Relaxed structures: Im-3m Mo(111) on P63/mmc La(0001)

3 cells of Mo(111) on 4 of La(0001), with [11-2] along [11-20]; the film is strained by −2.8% and −2.8% in the plane and +2.5% along its normal. The learned potential PET-MAD placed the film on the substrate, for up to three pairs of terminations. DFT then relaxed up to 6 Å on each side of the interface, with the rest of the substrate held and the rest of the film rigid, and the same atoms of each slab alone.

The interface (La16Mo39), relaxed in r2SCAN+rVV10:
55
Lattice="7.5005 0 0 -3.7503 6.4957 0 0 0 34.56" pbc="T T F"
La 0.004 2.159 6.526
La 3.754 2.159 6.526
La -1.871 5.407 6.526
La 1.879 5.407 6.526
La -1.863 3.236 9.294
La 1.887 3.236 9.294
La -3.738 6.484 9.294
La 0.012 6.484 9.294
La 0.374 2.058 12.307
La -1.793 5.342 12.289
La 1.973 5.554 12.309
La 3.896 2.155 12.412
La -0.19 4.04 15.049
La 1.925 0.293 15.583
La 5.66 1.279 15.592
La 3.03 4.01 15.56
Mo 4.816 4.035 17.449
Mo 0.989 1.93 17.454
Mo 0.989 6.132 17.457
Mo 3.507 1.855 18.249
Mo -0.24 4.03 18.24
Mo 3.515 6.195 18.243
Mo 6.001 1.852 19.194
Mo 2.283 4.028 19.195
Mo -1.496 6.207 19.193
Mo 1.008 1.864 20.116
Mo 4.761 4.027 20.122
Mo 1.013 6.193 20.114
Mo 3.511 1.863 21.035
Mo -0.238 4.029 21.028
Mo 3.51 6.195 21.035
Mo 6.01 1.86 21.97
Mo 2.264 4.027 21.969
Mo -1.493 6.199 21.968
Mo 1.009 1.863 22.895
Mo 4.76 4.028 22.895
Mo 1.009 6.193 22.895
Mo 3.51 1.861 23.864
Mo -0.24 4.027 23.864
Mo 3.51 6.192 23.864
Mo 6.011 1.862 24.773
Mo 2.261 4.027 24.773
Mo -1.49 6.192 24.773
Mo 1.012 1.861 25.702
Mo 4.762 4.026 25.702
Mo 1.012 6.191 25.702
Mo 3.512 1.862 26.699
Mo -0.238 4.027 26.699
Mo 3.512 6.193 26.699
Mo 6.012 1.863 27.498
Mo 2.262 4.028 27.498
Mo -1.488 6.193 27.498
Mo 1.012 1.862 28.235
Mo 4.763 4.027 28.235
Mo 1.012 6.192 28.235

The strained slab of Im-3m Mo(111) alone (Mo39), relaxed in r2SCAN+rVV10:
39
Lattice="7.5005 0 0 -3.7503 6.4957 0 0 0 24" pbc="T T F"
Mo 0.891 1.818 6.652
Mo 4.641 3.983 6.652
Mo 0.891 6.148 6.652
Mo 3.393 1.82 7.407
Mo -0.358 3.985 7.407
Mo 3.393 6.151 7.407
Mo 5.892 1.819 8.179
Mo 2.142 3.985 8.179
Mo -1.608 6.15 8.179
Mo 0.894 1.822 9.187
Mo 4.644 3.988 9.187
Mo 0.894 6.153 9.187
Mo 3.392 1.82 10.096
Mo -0.358 3.985 10.096
Mo 3.392 6.15 10.096
Mo 5.894 1.823 11.056
Mo 2.144 3.988 11.056
Mo -1.606 6.153 11.056
Mo 0.893 1.822 11.993
Mo 4.643 3.987 11.993
Mo 0.893 6.152 11.993
Mo 3.394 1.821 12.962
Mo -0.356 3.986 12.962
Mo 3.394 6.151 12.962
Mo 5.895 1.822 13.871
Mo 2.144 3.987 13.871
Mo -1.606 6.152 13.871
Mo 0.895 1.82 14.8
Mo 4.646 3.985 14.8
Mo 0.895 6.151 14.8
Mo 3.396 1.822 15.796
Mo -0.354 3.987 15.796
Mo 3.396 6.152 15.796
Mo 5.896 1.822 16.596
Mo 2.146 3.987 16.596
Mo -1.604 6.153 16.596
Mo 0.896 1.821 17.333
Mo 4.646 3.986 17.333
Mo 0.896 6.151 17.333
